Relaxed structures: Tl3TeO3F3

In Tl3TeO3F3, every Te atom was replaced by S or Se. Each began in the structure of Tl3TeO3F3, and the atoms and the lattice relaxed within its symmetry.

Tl3TeO3F3 (R3), relaxed in LDA (GPAW):
{"group": "R3", "cell": {"a": 6.013, "c": 16.661}, "sites": [["F", "9b", 0.1645, 0.7714, 0.3199], ["O", "9b", 0.0194, 0.4663, 0.4478], ["Te", "3a", 0, 0, 0.7332], ["Tl", "3a", 0, 0, 0.0004], ["Tl", "3a", 0, 0, 0.2153], ["Tl", "3a", 0, 0, 0.4811]]}

Tl3SO3F3 (R3), relaxed in PBEsol (VASP):
{"group": "R3", "cell": {"a": 6.361, "c": 19.094}, "sites": [["F", "9b", 0.0173, 0.3369, 0.0471], ["O", "9b", 0.0774, 0.5806, 0.8976], ["S", "3a", 0, 0, 0.2329], ["Tl", "3a", 0, 0, 0.4505], ["Tl", "3a", 0, 0, 0.7711], ["Tl", "3a", 0, 0, 0.9782]]}

Tl3SO3F3 (R3), relaxed in HSE06 (VASP):
{"group": "R3", "cell": {"a": 6.534, "c": 20.745}, "sites": [["F", "9b", 0.002, 0.3481, 0.284], ["O", "9b", 0.1558, 0.729, 0.4368], ["S", "3a", 0, 0, 0.7695], ["Tl", "3a", 0, 0, 0.0132], ["Tl", "3a", 0, 0, 0.2329], ["Tl", "3a", 0, 0, 0.5549]]}

Tl3SeO3F3 (R3m), relaxed in PBEsol (VASP) (doubtful: two programs disagree under PBEsol):
{"group": "R3m", "cell": {"a": 5.977, "c": 16.692}, "sites": [["F", "9b", 0.1936, 0.3871, 0.3227], ["O", "9b", 0.0356, 0.5178, 0.4478], ["Se", "3a", 0, 0, 0.7379], ["Tl", "3a", 0, 0, 0.2201], ["Tl", "3a", 0, 0, 0.4683], ["Tl", "3a", 0, 0, 0.9951]]}

Tl3SeO3F3 (R3m), relaxed in LDA (GPAW):
{"group": "R3m", "cell": {"a": 5.869, "c": 15.984}, "sites": [["F", "9b", 0.0518, 0.5259, 0.0144], ["O", "9b", 0.1825, 0.3651, 0.8842], ["Se", "3a", 0, 0, 0.2622], ["Tl", "3a", 0, 0, 0.0079], ["Tl", "3a", 0, 0, 0.5219], ["Tl", "3a", 0, 0, 0.7793]]}

Tl3SeO3F3 (R3m), relaxed in HSE06 (VASP):
{"group": "R3m", "cell": {"a": 6.032, "c": 17.433}, "sites": [["F", "9b", 0.1987, 0.3975, 0.3277], ["O", "9b", 0.0429, 0.5214, 0.4448], ["Se", "3a", 0, 0, 0.7368], ["Tl", "3a", 0, 0, 0.2172], ["Tl", "3a", 0, 0, 0.4631], ["Tl", "3a", 0, 0, 0.9985]]}

Tl3SeO3F3 (R3), held on the lattice of Tl3TeO3F3, relaxed in r2SCAN (VASP):
{"group": "R3", "cell": {"a": 6.148, "c": 17.535}, "sites": [["F", "9b", 0.1975, 0.8022, 0.3279], ["O", "9b", 0.0451, 0.5223, 0.4458], ["Se", "3a", 0, 0, 0.7385], ["Tl", "3a", 0, 0, 0.0018], ["Tl", "3a", 0, 0, 0.2185], ["Tl", "3a", 0, 0, 0.4529]]}

Tl3SeO3F3 (R3), held on the lattice of Tl3TeO3F3, relaxed in PBEsol (VASP):
{"group": "R3", "cell": {"a": 6.129, "c": 17.558}, "sites": [["F", "9b", 0.0589, 0.5296, 0.005], ["O", "9b", 0.1877, 0.3756, 0.8865], ["Se", "3a", 0, 0, 0.2612], ["Tl", "3a", 0, 0, 0.5518], ["Tl", "3a", 0, 0, 0.7835], ["Tl", "3a", 0, 0, 0.996]]}

Tl3SeO3F3 (R3), held on the lattice of Tl3TeO3F3, relaxed in HSE06 (VASP):
{"group": "R3", "cell": {"a": 6.185, "c": 18.291}, "sites": [["F", "9b", 0.2014, 0.4029, 0.333], ["O", "9b", 0.0491, 0.5246, 0.4445], ["Se", "3a", 0, 0, 0.7381], ["Tl", "3a", 0, 0, 0.005], ["Tl", "3a", 0, 0, 0.2099], ["Tl", "3a", 0, 0, 0.4477]]}
